Relaxed structures from a DFT study of interstitial H in amorphous In-Si oxide (In:Si = 5:1)

They can include metastable forms and reference structures, such as a clean host or a free molecule. Learned potentials proposed many of the starting structures, and made any amorphous part.

A periodic cell (HIn50O95Si10, charge +1), relaxed in HSE06:
156
Lattice="12.6234 0 0 0 12.6234 0 0 0 12.6234" pbc="T T T"
Si 11.315 4.977 0.137
O 11.909 8.068 0.095
O 10.21 6.119 0.17
O 8.211 7.821 0.277
O 5.324 3.865 0.936
O 3.747 10.735 0.933
Si 5.355 10.907 0.915
O 2.596 4.899 0.971
In 3.156 6.921 1.082
O 3.656 1.446 1.201
O 6.31 9.649 1.314
In 8.544 9.661 1.339
O 10.76 10.081 1.329
O 11.705 4.463 1.602
O 6.09 6.336 1.591
O 0.987 10.111 1.568
In 12.329 11.744 1.635
O 11.07 2.053 1.691
O 7.829 0.883 1.77
H 11.337 3.014 1.789
In 8.903 6.441 1.759
O 7.854 4.458 1.937
Si 6.255 4.782 1.917
In 12.276 8.548 2.106
O 5.511 12.072 2.067
In 3.707 3.196 2.281
In 0.833 5.015 2.524
In 3.48 12.454 2.526
O 1.369 7.036 2.613
O 1.401 0.068 2.839
O 10.911 7.049 2.815
O 4.009 7.751 2.753
In 6.025 8.168 2.941
In 7.408 2.47 2.968
O 1.816 3.329 3.032
O 8.2 7.985 3.013
O 8.686 10.862 3.041
O 5.725 4.021 3.325
In 7.044 11.943 3.414
O 11.515 12.194 3.415
In 10.579 1.446 3.536
O 3.233 10.824 3.858
O 3.667 1.509 3.965
O 9.174 2.99 3.991
O 12.265 9.609 4.041
O 5.891 10.107 3.994
Si 11.018 6.306 4.246
O 12.175 5.183 4.337
O 9.485 5.593 4.328
In 2.827 7.377 4.341
In 1.119 11.159 4.347
In 1.519 1.793 4.391
In 10.271 10.836 4.401
O 6.742 1.11 4.524
O 6.393 6.815 4.606
Si 4.5 10.367 4.795
O 12.013 2.201 4.878
O 9.601 0.329 4.969
O 3.581 5.497 5.032
Si 9.129 4.162 5.111
In 8.239 7.565 5.155
In 5.789 5.067 5.42
O 11.065 7.325 5.497
O 4.129 8.925 5.467
O 9.103 9.491 5.602
O 1.029 0.203 5.717
In 4.828 1.348 5.705
O 1.751 3.522 5.783
O 7.656 4.13 5.772
O 4.743 11.668 5.758
In 0.034 8.716 5.939
O 1.712 7.503 6.001
O 4.512 3.47 6.096
Si 3.099 4.343 6.101
In 12.273 3.97 6.172
O 1.6 10.161 6.19
O 11.379 11.188 6.209
In 8.165 0.704 6.346
In 11.591 0.685 6.351
O 10.105 4.025 6.383
O 7.394 11.377 6.472
O 6.928 8.82 6.764
Si 8.074 9.954 6.783
O 8.72 6.709 6.992
O 3.379 0.971 7.199
O 6.382 1.075 7.315
In 3.148 8.762 7.277
In 2.105 11.902 7.333
O 12.312 5.611 7.474
O 9.87 0.552 7.646
O 12.324 2.333 7.607
O 2.929 4.944 7.613
O 6.33 5.56 7.671
In 5.547 11.62 7.722
In 10.662 6.851 7.763
In 8.353 4.758 7.929
O 11.684 8.729 7.861
In 10.832 10.718 8.114
O 8.859 10.038 8.203
O 3.642 10.679 8.151
In 6.598 7.604 8.353
O 4.531 7.461 8.611
O 0.516 11.177 8.598
In 1.229 5.821 8.753
O 1.982 7.9 8.754
In 4.609 5.199 8.851
In 3.487 1.812 9.084
Si 0.259 2.343 9.128
O 8.333 3.022 9.147
O 5.086 3.139 9.22
O 1.48 1.238 9.295
O 9.653 5.84 9.302
O 6.156 10.328 9.294
In 6.638 1.63 9.373
In 0.525 9.142 9.391
O 4.877 0.298 9.543
O 0.749 3.79 9.635
In 9.741 0.77 9.688
O 10.785 11.556 10.016
O 7.831 12.598 10.04
O 11.761 1.569 10.065
O 12.567 7.235 10.232
O 2.646 5.648 10.276
O 7.278 7.912 10.268
In 8.006 10.132 10.261
In 4.531 11.088 10.442
In 0.315 12.179 10.434
In 3.463 7.615 10.485
O 9.821 8.936 10.564
O 5.303 5.462 10.788
O 3.156 9.649 10.751
In 9.203 6.995 11.023
O 3.303 2.729 11.149
In 8.645 3.525 11.222
O 0.251 10.117 11.186
O 6.818 2.247 11.477
In 5.21 3.544 11.485
O 2.214 12.103 11.451
O 9.421 1.544 11.649
In 1.797 4.242 11.591
O 7.904 5.353 11.667
O 10.743 3.83 11.791
Si 0.272 7.232 11.809
In 10.838 10.168 11.849
In 6.39 6.861 12.002
O 5.836 11.561 12.117
O 0.127 5.604 12.181
O 1.801 7.699 12.177
O 8.636 10.937 12.196
In 7.702 0.322 12.287
In 2.343 1.273 12.332
In 11.442 1.876 12.257
O 4.503 7.639 12.29
O 0.797 2.59 12.415
In 2.061 10.111 12.432
O 12.034 12.489 12.396

A periodic cell (HIn50O95Si10, charge +1), relaxed in r2SCAN:
156
Lattice="12.6234 0 0 0 12.6234 0 0 0 12.6234" pbc="T T T"
O 11.737 8.104 0.102
O 8.329 7.995 0.238
Si 11.229 4.902 0.316
O 10.102 6.037 0.33
O 5.103 4.303 0.727
O 3.821 10.1 0.814
Si 5.276 10.738 0.881
O 2.445 4.972 1.061
In 3.128 6.964 1.063
O 3.566 1.604 1.22
O 10.767 10.222 1.339
O 6.425 9.703 1.449
In 8.599 9.831 1.42
O 10.926 1.047 1.539
O 7.613 3.773 1.679
O 11.628 4.308 1.741
O 6.717 6.222 1.681
O 0.917 10.293 1.666
In 12.169 11.944 1.662
O 7.633 0.609 1.765
Si 6.264 4.647 1.816
In 8.898 6.704 1.83
O 5.226 11.959 1.985
In 12.322 8.617 2.11
In 3.586 3.432 2.199
In 0.732 5.052 2.561
In 3.431 0.071 2.651
O 1.346 7.108 2.682
O 4.172 7.455 2.756
O 1.36 0.268 2.88
O 10.935 7.123 2.852
In 6.087 8.174 3.019
In 7.658 2.241 3.055
O 8.261 8.211 3.126
O 1.791 3.442 3.196
O 5.427 4.192 3.174
O 8.751 11.035 3.216
In 6.846 11.858 3.302
In 10.95 1.657 3.412
O 9.52 3.166 3.728
O 11.658 12.133 3.733
O 3.188 10.9 3.809
H 9.126 12.512 3.908
O 5.831 10.13 4.035
O 3.663 1.573 4.117
O 12.224 9.501 4.103
O 9.407 5.717 4.326
Si 10.983 6.383 4.292
In 2.842 7.343 4.305
In 1.032 11.224 4.272
O 12.103 5.227 4.411
O 9.349 0.642 4.523
O 6.651 1.023 4.511
In 10.411 10.622 4.47
In 1.581 1.878 4.551
O 6.449 6.846 4.684
Si 4.404 10.4 4.785
Si 9.099 4.17 4.928
O 12.048 2.274 5.006
O 7.534 3.849 5.113
O 3.607 5.522 5.13
In 5.768 4.991 5.2
In 8.283 7.578 5.266
O 4.073 8.905 5.362
O 11.012 7.363 5.576
O 9.145 9.475 5.699
O 1.023 0.227 5.789
In 4.807 1.372 5.829
O 4.625 11.641 5.834
O 1.729 3.593 5.92
O 1.787 7.407 6.027
In 0.137 8.621 5.986
O 1.576 10.159 6.053
In 8.1 0.746 6.249
O 4.519 3.506 6.206
In 12.228 4.047 6.243
Si 3.101 4.386 6.203
O 9.884 4.083 6.358
O 11.162 11.307 6.37
In 11.651 0.719 6.457
O 7.394 11.407 6.453
O 6.923 8.877 6.805
Si 8.086 10.004 6.825
O 8.743 6.811 7.193
O 3.284 0.995 7.27
O 6.348 1.076 7.327
In 3.317 8.585 7.26
In 2.174 11.803 7.253
O 9.767 0.889 7.487
O 12.302 5.654 7.536
O 6.601 5.353 7.561
O 12.287 2.416 7.675
O 2.957 4.953 7.735
In 5.549 11.549 7.775
In 10.724 6.97 7.928
O 11.872 8.724 7.938
In 8.592 4.67 8.094
O 3.629 10.537 8.145
In 6.835 7.457 8.296
O 8.844 10.121 8.255
In 10.911 10.571 8.281
O 4.719 7.343 8.471
In 4.838 5.068 8.632
O 0.632 11.108 8.613
O 2.112 7.739 8.703
In 1.233 5.792 8.86
In 3.401 1.728 9.201
Si 0.156 2.415 9.221
O 5.055 3.059 9.24
O 8.388 2.934 9.294
O 1.339 1.269 9.435
In 6.598 1.575 9.405
O 9.829 5.806 9.412
O 6.061 10.266 9.37
O 4.849 0.219 9.513
In 0.906 9.155 9.51
In 9.68 0.885 9.62
O 0.687 3.847 9.721
O 10.844 11.685 10.038
O 7.82 12.558 10.009
O 11.598 1.732 10.119
O 0.014 7.301 10.302
O 7.341 7.871 10.268
In 7.935 10.093 10.278
In 3.681 7.45 10.412
O 9.889 8.912 10.399
In 0.375 12.171 10.4
O 2.516 5.715 10.514
In 4.348 11.031 10.481
O 5.272 5.518 10.611
O 2.961 9.439 10.649
In 9.278 6.997 11.089
O 3.193 2.672 11.175
O 0.233 10.162 11.237
In 5.092 3.569 11.411
O 2.528 12.018 11.399
O 6.696 2.21 11.523
In 8.545 3.423 11.47
O 7.903 5.348 11.568
O 9.368 1.461 11.72
In 1.718 4.249 11.689
In 10.817 10.046 11.83
O 10.646 3.793 11.928
Si 0.199 7.245 11.903
In 6.463 6.795 11.992
O 5.79 11.414 12.102
O 8.675 10.899 12.155
In 7.648 0.243 12.274
In 11.431 1.879 12.342
O 12.615 5.638 12.321
O 4.589 7.547 12.313
O 0.1 0.122 12.388
In 2.146 1.195 12.416
O 1.654 7.792 12.43
In 2.005 10.097 12.486
O 0.744 2.712 12.6

A periodic cell (HIn50O95Si10, charge +1), relaxed in HSE06:
156
Lattice="12.6234 0 0 0 12.6234 0 0 0 12.6234" pbc="T T T"
O 11.784 8.118 0.126
O 8.32 8.009 0.243
Si 11.24 4.933 0.312
O 10.121 6.075 0.326
O 5.106 4.255 0.72
O 3.832 10.082 0.786
Si 5.264 10.757 0.888
O 2.447 4.988 1.054
In 3.145 6.966 1.062
O 3.513 1.603 1.247
O 10.752 10.245 1.305
In 8.592 9.851 1.387
O 6.427 9.747 1.472
O 10.971 1.089 1.555
O 0.896 10.306 1.639
O 7.633 0.553 1.73
O 7.58 3.709 1.711
O 11.65 4.36 1.737
O 6.734 6.174 1.657
In 12.156 11.952 1.652
Si 6.258 4.613 1.812
In 8.891 6.725 1.811
O 5.186 11.965 2
In 12.335 8.624 2.127
In 3.566 3.448 2.167
In 0.744 5.064 2.577
In 3.412 0.089 2.689
O 1.355 7.11 2.701
O 4.173 7.477 2.75
O 1.346 0.273 2.91
O 10.931 7.143 2.862
In 7.691 2.163 3.03
In 6.08 8.191 3.027
O 8.231 8.184 3.131
O 1.808 3.463 3.21
O 5.381 4.214 3.157
O 8.74 11.006 3.211
In 6.832 11.829 3.276
In 10.938 1.637 3.44
O 11.631 12.123 3.716
O 9.49 3.14 3.762
O 3.174 10.919 3.833
H 9.109 12.474 3.885
O 5.81 10.132 4.038
O 12.21 9.513 4.101
O 3.643 1.554 4.165
O 9.42 5.714 4.327
Si 10.985 6.386 4.29
In 2.854 7.354 4.306
In 1 11.261 4.287
O 12.104 5.231 4.412
O 9.31 0.618 4.483
O 6.655 0.997 4.487
In 10.398 10.614 4.476
In 1.577 1.897 4.564
O 6.417 6.857 4.695
Si 4.391 10.412 4.796
Si 9.089 4.178 4.939
O 12.042 2.278 5.011
In 5.743 4.987 5.142
O 3.6 5.534 5.135
O 7.527 3.908 5.161
In 8.258 7.565 5.259
O 4.057 8.921 5.373
O 11.043 7.362 5.573
O 9.125 9.464 5.694
O 1.01 0.254 5.811
O 4.643 11.641 5.844
In 4.8 1.365 5.851
O 1.732 3.609 5.93
O 1.81 7.445 6.026
In 0.151 8.624 5.975
O 1.526 10.196 6.029
In 8.095 0.705 6.236
O 4.522 3.516 6.19
In 12.228 4.058 6.244
Si 3.108 4.395 6.207
O 9.892 4.091 6.358
O 11.126 11.344 6.364
In 11.654 0.743 6.479
O 7.4 11.383 6.512
O 6.927 8.855 6.843
Si 8.092 9.974 6.85
O 8.754 6.802 7.156
In 2.178 11.786 7.241
O 3.285 0.967 7.291
O 6.353 1.067 7.309
In 3.358 8.555 7.278
O 9.755 0.918 7.466
O 12.312 5.655 7.543
O 6.624 5.357 7.65
O 12.294 2.43 7.68
O 2.98 4.966 7.735
In 5.544 11.528 7.788
In 10.726 6.969 7.886
O 11.869 8.728 7.921
In 8.607 4.67 8.084
O 3.635 10.51 8.113
In 6.843 7.422 8.307
O 8.872 10.077 8.266
In 10.925 10.575 8.256
O 4.725 7.331 8.511
O 0.657 11.106 8.619
In 4.845 5.044 8.658
O 2.115 7.749 8.704
In 1.247 5.801 8.854
In 3.396 1.693 9.215
Si 0.156 2.428 9.227
O 5.037 3.023 9.232
O 8.39 2.946 9.282
In 6.604 1.577 9.378
O 9.819 5.839 9.383
O 6.074 10.283 9.401
O 4.852 0.2 9.508
O 1.327 1.276 9.453
In 0.914 9.166 9.503
In 9.689 0.891 9.603
O 0.704 3.856 9.712
O 10.864 11.7 9.989
O 7.833 12.594 9.988
O 11.583 1.77 10.114
O 0.04 7.334 10.313
O 7.341 7.844 10.268
In 7.945 10.047 10.279
In 3.661 7.466 10.418
O 9.882 8.898 10.437
In 0.373 12.171 10.397
O 2.519 5.723 10.508
In 4.365 11.037 10.509
O 5.29 5.446 10.628
O 2.972 9.457 10.649
In 9.274 6.986 11.085
O 3.193 2.66 11.18
O 0.238 10.17 11.226
In 8.557 3.415 11.432
In 5.095 3.517 11.413
O 2.525 12.028 11.413
O 6.714 2.203 11.498
O 7.937 5.339 11.586
O 9.38 1.468 11.708
In 1.724 4.256 11.677
In 10.839 10.021 11.83
Si 0.227 7.259 11.908
O 10.639 3.809 11.956
In 6.457 6.739 11.97
O 8.662 10.898 12.121
O 5.778 11.44 12.119
In 7.664 0.24 12.236
In 11.432 1.898 12.34
O 12.622 5.651 12.297
O 4.596 7.501 12.292
O 0.087 0.134 12.377
In 2.133 1.2 12.415
O 1.684 7.795 12.433
In 2.006 10.109 12.482
O 0.747 2.721 12.572

A periodic cell (HIn50O95Si10, charge +1), relaxed in r2SCAN:
156
Lattice="12.6234 0 0 0 12.6234 0 0 0 12.6234" pbc="T T T"
Si 11.296 4.958 0.206
O 10.201 6.123 0.182
O 11.821 8.22 0.226
O 8.157 7.71 0.284
O 3.708 10.758 0.932
Si 5.316 10.876 0.87
O 5.404 3.774 0.958
O 2.677 4.898 0.999
O 3.648 1.447 1.124
In 3.226 6.912 1.086
O 10.872 10.605 1.22
O 6.162 9.544 1.305
In 8.269 9.527 1.302
H 10.115 11.136 1.54
O 11.108 1.126 1.555
O 5.914 6.316 1.602
O 11.573 4.349 1.658
O 0.976 10.249 1.662
In 12.467 12.089 1.664
O 7.838 0.885 1.782
In 8.977 6.418 1.835
Si 6.236 4.784 1.939
O 7.851 4.534 1.962
O 5.569 12.037 2.01
In 3.687 3.196 2.23
In 12.494 8.521 2.214
In 0.75 4.941 2.477
In 3.558 12.507 2.521
O 1.354 6.968 2.648
O 10.928 7.097 2.849
O 3.93 7.828 2.785
O 1.508 0.202 2.872
O 8.812 10.856 2.866
In 7.414 2.485 2.985
O 8.152 7.995 3
In 5.949 8.13 3.028
O 1.845 3.37 3.095
O 5.737 4.031 3.358
In 7.137 11.952 3.352
In 10.69 1.481 3.456
O 11.767 12.109 3.658
O 3.284 10.864 3.838
O 9.254 3.003 3.916
O 3.758 1.553 3.955
O 5.953 10.137 4.003
O 12.279 9.508 4.07
O 9.48 5.622 4.328
Si 11.03 6.346 4.287
In 1.118 11.169 4.287
In 1.589 1.813 4.439
O 12.175 5.211 4.368
In 2.767 7.341 4.367
In 10.34 10.799 4.404
O 6.798 1.087 4.514
O 6.408 6.796 4.641
Si 4.532 10.385 4.789
O 9.663 0.323 4.91
O 12.047 2.222 4.863
Si 9.147 4.149 5.065
O 3.6 5.509 5.097
In 8.259 7.565 5.172
In 5.801 5.029 5.434
O 4.164 8.923 5.435
O 11.021 7.35 5.556
O 9.083 9.514 5.556
O 1.064 0.214 5.74
In 4.886 1.348 5.72
O 7.666 4.065 5.698
O 1.763 3.523 5.837
O 4.751 11.668 5.788
O 1.679 7.495 6.042
In 0.023 8.79 6.036
O 4.526 3.458 6.143
O 1.659 10.17 6.135
In 12.275 3.968 6.181
Si 3.116 4.336 6.151
In 11.629 0.62 6.29
In 8.23 0.704 6.319
O 11.42 11.068 6.252
O 10.087 4.027 6.374
O 7.416 11.396 6.48
O 6.92 8.839 6.74
Si 8.081 9.963 6.774
O 8.677 6.736 7.061
O 3.4 0.997 7.195
O 6.453 1.11 7.294
In 3.178 8.734 7.253
In 2.15 11.898 7.3
O 12.287 5.61 7.492
O 9.939 0.428 7.648
O 12.279 2.337 7.603
O 2.948 4.915 7.675
O 6.386 5.463 7.677
In 5.572 11.6 7.744
In 10.662 6.889 7.809
In 8.424 4.679 7.923
O 11.719 8.73 7.973
O 8.858 10.004 8.204
O 3.636 10.654 8.168
In 10.838 10.727 8.192
In 6.686 7.538 8.301
O 4.587 7.41 8.576
O 0.552 11.147 8.58
In 1.229 5.807 8.749
O 1.993 7.841 8.714
In 4.662 5.16 8.871
In 3.498 1.797 9.108
Si 0.234 2.375 9.118
O 8.443 2.91 9.15
O 1.455 1.257 9.263
O 5.144 3.113 9.256
O 9.688 5.774 9.31
O 6.075 10.283 9.322
In 6.68 1.579 9.37
O 4.938 0.283 9.477
In 0.667 9.165 9.481
O 0.75 3.814 9.635
In 9.786 0.824 9.693
O 11.756 1.64 10.102
O 10.842 11.595 10.114
O 7.897 12.528 10.059
O 2.594 5.71 10.327
O 7.259 7.852 10.264
In 7.924 10.123 10.26
O 12.562 7.338 10.383
In 3.503 7.609 10.441
In 4.359 11.114 10.427
In 0.439 12.204 10.373
O 9.76 8.898 10.547
O 2.955 9.58 10.668
O 5.199 5.415 10.869
In 9.171 6.932 11.014
O 3.264 2.698 11.125
O 2.533 12.095 11.244
In 8.68 3.47 11.252
O 0.248 10.2 11.253
O 6.848 2.182 11.483
In 5.197 3.45 11.512
In 1.83 4.297 11.615
O 7.864 5.287 11.605
O 9.483 1.512 11.707
O 10.77 3.857 11.773
In 10.816 10.111 11.791
In 6.349 6.805 12.002
Si 0.217 7.319 11.966
O 5.832 11.466 12.063
In 7.731 0.293 12.299
In 2.215 1.233 12.323
O 4.501 7.721 12.261
O 8.6 10.843 12.253
O 0.217 0.207 12.356
In 11.536 1.961 12.35
O 0.111 5.692 12.367
O 1.73 7.791 12.397
In 2.035 10.124 12.475
O 0.844 2.803 12.585

A periodic cell (HIn50O95Si10, charge +1), relaxed in HSE06:
156
Lattice="12.6234 0 0 0 12.6234 0 0 0 12.6234" pbc="T T T"
Si 11.311 4.992 0.2
O 10.217 6.16 0.179
O 11.858 8.238 0.238
O 8.138 7.688 0.264
O 3.708 10.818 0.949
Si 5.317 10.93 0.928
O 5.378 3.747 0.968
O 2.667 4.917 1.018
In 3.288 6.898 1.049
O 3.589 1.435 1.166
In 8.197 9.505 1.215
O 10.912 10.674 1.153
O 6.118 9.552 1.292
O 11.176 1.212 1.623
O 5.894 6.292 1.575
H 10.097 11.034 1.562
O 7.84 0.922 1.743
O 11.604 4.418 1.655
O 0.962 10.269 1.68
In 12.444 12.123 1.681
In 8.965 6.41 1.815
Si 6.214 4.77 1.933
O 7.829 4.523 1.968
O 5.59 12.034 2.106
In 12.5 8.531 2.23
In 3.666 3.182 2.252
In 0.765 4.964 2.489
In 3.557 12.514 2.572
O 1.335 6.984 2.713
O 8.838 10.743 2.736
O 3.944 7.81 2.753
O 1.481 0.177 2.913
O 10.919 7.104 2.852
In 7.404 2.492 2.989
O 8.111 7.931 2.996
In 5.945 8.145 3.041
O 1.819 3.365 3.089
In 7.3 12.026 3.317
O 5.72 4.032 3.354
In 10.61 1.375 3.518
O 11.705 12.099 3.686
O 3.295 10.879 3.867
O 3.699 1.559 3.986
O 9.237 2.957 3.977
O 5.983 10.123 4.014
O 12.243 9.513 4.104
O 9.481 5.601 4.309
Si 11.021 6.323 4.267
In 2.817 7.314 4.342
In 1.085 11.17 4.299
In 1.546 1.81 4.429
O 12.162 5.188 4.363
In 10.291 10.779 4.408
O 9.195 0.105 4.539
O 6.693 1.149 4.491
O 6.356 6.797 4.673
Si 4.565 10.389 4.785
O 11.973 2.173 4.92
Si 9.155 4.149 5.079
O 3.606 5.481 5.086
In 8.212 7.552 5.158
In 5.799 4.998 5.421
O 4.165 8.923 5.412
O 11.053 7.313 5.546
O 9.057 9.493 5.552
In 4.849 1.33 5.732
O 7.678 4.088 5.716
O 1.081 0.213 5.761
O 1.752 3.529 5.825
O 4.767 11.649 5.815
O 1.777 7.457 6.042
In 0.1 8.651 5.987
O 1.594 10.147 6.104
In 8.164 0.696 6.241
O 4.515 3.448 6.151
In 12.28 3.993 6.184
Si 3.112 4.328 6.152
O 11.236 11.276 6.307
In 11.728 0.7 6.448
O 10.104 4.078 6.383
O 7.428 11.381 6.591
O 6.924 8.827 6.784
Si 8.09 9.941 6.8
O 8.687 6.73 7.027
O 3.383 0.952 7.232
In 3.257 8.678 7.244
O 6.414 1.088 7.283
In 2.198 11.827 7.259
O 9.852 0.804 7.493
O 12.332 5.635 7.492
O 12.363 2.401 7.642
O 2.954 4.914 7.674
O 6.4 5.433 7.693
In 10.675 6.873 7.764
In 5.573 11.582 7.778
In 8.44 4.678 7.918
O 11.79 8.699 7.921
O 3.654 10.588 8.142
O 8.906 9.95 8.209
In 10.901 10.612 8.195
In 6.717 7.477 8.291
O 4.619 7.381 8.576
O 0.605 11.153 8.584
O 2.038 7.85 8.707
In 1.257 5.823 8.769
In 4.673 5.12 8.87
In 3.49 1.75 9.137
Si 0.24 2.43 9.183
O 8.41 2.959 9.167
In 6.676 1.591 9.335
O 5.107 3.073 9.253
O 9.703 5.809 9.276
O 1.445 1.312 9.368
O 6.078 10.309 9.395
O 4.934 0.261 9.496
In 0.757 9.196 9.486
In 9.778 0.858 9.605
O 0.738 3.873 9.686
O 10.854 11.626 10.016
O 7.916 12.574 10
O 11.715 1.686 10.089
O 7.294 7.824 10.236
In 7.95 10.081 10.232
O 2.619 5.727 10.346
O 0.012 7.401 10.393
In 3.53 7.628 10.414
In 0.441 12.223 10.372
In 4.388 11.134 10.503
O 9.792 8.892 10.558
O 2.981 9.594 10.71
O 5.253 5.345 10.846
In 9.197 6.924 10.999
O 3.266 2.698 11.156
O 0.256 10.227 11.238
In 8.676 3.453 11.253
O 2.528 12.105 11.269
O 6.85 2.176 11.462
In 5.194 3.408 11.522
In 1.841 4.31 11.63
O 7.915 5.284 11.61
O 9.49 1.503 11.672
O 10.752 3.867 11.814
In 10.835 10.128 11.772
In 6.373 6.75 11.964
Si 0.257 7.349 11.979
O 5.835 11.548 12.133
In 7.744 0.296 12.249
O 4.539 7.667 12.207
O 8.587 10.833 12.186
In 2.194 1.243 12.333
O 0.118 5.716 12.328
O 0.191 0.221 12.352
In 11.514 1.97 12.37
O 1.759 7.812 12.448
In 2.03 10.155 12.505
O 0.831 2.808 12.551

A periodic cell (HIn50O95Si10, charge -1), relaxed in r2SCAN:
156
Lattice="12.6234 0 0 0 12.6234 0 0 0 12.6234" pbc="T T T"
O 11.996 8.126 0.098
Si 11.325 4.984 0.181
O 10.259 6.176 0.17
H 10.995 11.684 0.189
O 8.133 7.728 0.316
Si 5.314 10.86 0.887
O 5.458 3.751 0.981
O 2.764 4.913 0.975
O 3.702 10.68 0.985
O 3.651 1.466 1.123
In 3.308 6.924 1.08
O 6.233 9.589 1.346
In 8.42 9.6 1.416
In 12.298 12.078 1.544
O 11.207 1.305 1.567
O 11.59 4.386 1.636
O 5.828 6.32 1.616
O 10.496 9.599 1.588
O 0.834 10.269 1.567
O 7.823 0.928 1.801
In 9.008 6.483 1.82
O 7.854 4.616 1.989
Si 6.237 4.813 1.957
O 5.513 12.067 2.003
In 3.679 3.219 2.212
In 12.26 8.547 2.163
In 0.737 4.982 2.488
In 3.494 12.504 2.492
O 1.313 6.999 2.614
O 1.439 0.193 2.808
O 3.915 7.881 2.788
O 10.903 6.973 2.875
In 7.379 2.514 2.987
In 5.951 8.166 3.018
O 1.832 3.396 3.07
O 8.121 7.965 3.064
O 8.644 10.909 3.072
In 10.637 1.475 3.441
O 5.745 4.052 3.377
In 7.009 11.985 3.41
O 11.687 12.078 3.553
O 3.219 10.89 3.848
O 3.714 1.548 3.944
O 9.207 3.008 3.943
O 5.87 10.147 4.005
O 12.279 9.496 4.083
In 1.045 11.175 4.228
Si 11.01 6.29 4.333
In 2.711 7.354 4.33
In 10.303 10.742 4.321
In 1.536 1.805 4.375
O 12.164 5.165 4.397
O 9.46 5.599 4.425
O 6.748 1.139 4.539
O 6.34 6.825 4.681
O 12.024 2.216 4.841
Si 4.464 10.395 4.791
O 9.688 0.369 4.944
O 3.557 5.499 5.026
Si 9.12 4.123 5.122
In 8.219 7.554 5.188
O 4.118 8.93 5.432
In 5.783 5.045 5.454
O 11.042 7.326 5.573
O 9.114 9.467 5.604
O 1.027 0.202 5.693
In 4.843 1.358 5.72
O 1.753 3.505 5.814
O 7.639 4.06 5.76
O 4.725 11.681 5.784
O 1.665 7.486 6.038
In 0.02 8.797 6.029
O 4.507 3.471 6.12
Si 3.092 4.346 6.107
O 1.649 10.174 6.11
In 12.268 3.932 6.191
O 11.377 11.072 6.219
In 11.584 0.616 6.269
In 8.217 0.727 6.317
O 10.071 3.969 6.418
O 7.438 11.393 6.472
O 6.911 8.859 6.759
Si 8.101 9.96 6.79
O 8.666 6.736 7.073
O 3.353 1.02 7.189
O 6.428 1.097 7.294
In 3.17 8.745 7.251
In 2.143 11.895 7.26
O 12.277 5.581 7.49
O 9.904 0.505 7.638
O 12.322 2.306 7.593
O 2.948 4.96 7.615
O 6.358 5.494 7.701
In 5.593 11.587 7.739
In 10.666 6.88 7.797
In 8.394 4.711 7.959
O 11.717 8.727 7.969
O 3.654 10.665 8.144
O 8.863 10.003 8.229
In 10.847 10.73 8.176
In 6.676 7.573 8.332
O 4.588 7.435 8.597
O 0.594 11.141 8.563
In 1.239 5.831 8.721
O 2.005 7.861 8.703
In 4.625 5.179 8.895
In 3.503 1.793 9.11
Si 0.256 2.384 9.115
O 8.413 2.95 9.159
O 5.142 3.127 9.24
O 1.458 1.255 9.313
O 9.693 5.815 9.326
O 6.113 10.297 9.335
In 6.684 1.583 9.372
O 4.942 0.288 9.462
In 0.653 9.165 9.472
O 0.81 3.824 9.592
In 9.807 0.824 9.697
O 10.889 11.651 10.022
O 11.738 1.729 10.094
O 7.907 12.557 10.056
O 2.694 5.675 10.243
O 0.034 7.223 10.28
O 7.311 7.882 10.268
In 7.97 10.161 10.319
In 4.378 11.119 10.431
In 0.405 12.181 10.374
In 3.506 7.63 10.467
O 9.824 8.968 10.661
O 2.967 9.598 10.659
O 5.257 5.422 10.885
In 9.208 6.989 11.043
O 3.314 2.702 11.121
O 0.255 10.186 11.231
In 8.692 3.481 11.255
O 2.571 12.086 11.259
O 6.861 2.18 11.486
In 5.238 3.465 11.523
In 1.903 4.313 11.586
O 7.91 5.306 11.619
O 9.505 1.542 11.711
O 10.774 3.896 11.754
Si 0.35 7.223 11.862
In 6.398 6.835 12.012
In 10.863 10.026 12.092
O 5.767 11.469 12.072
O 1.876 7.669 12.244
O 4.569 7.767 12.25
O 0.321 0.317 12.315
In 7.778 0.301 12.328
In 2.237 1.255 12.303
In 11.587 2.017 12.314
O 0.173 5.627 12.304
O 8.508 10.895 12.289
In 2.029 10.166 12.458
O 0.893 2.869 12.572
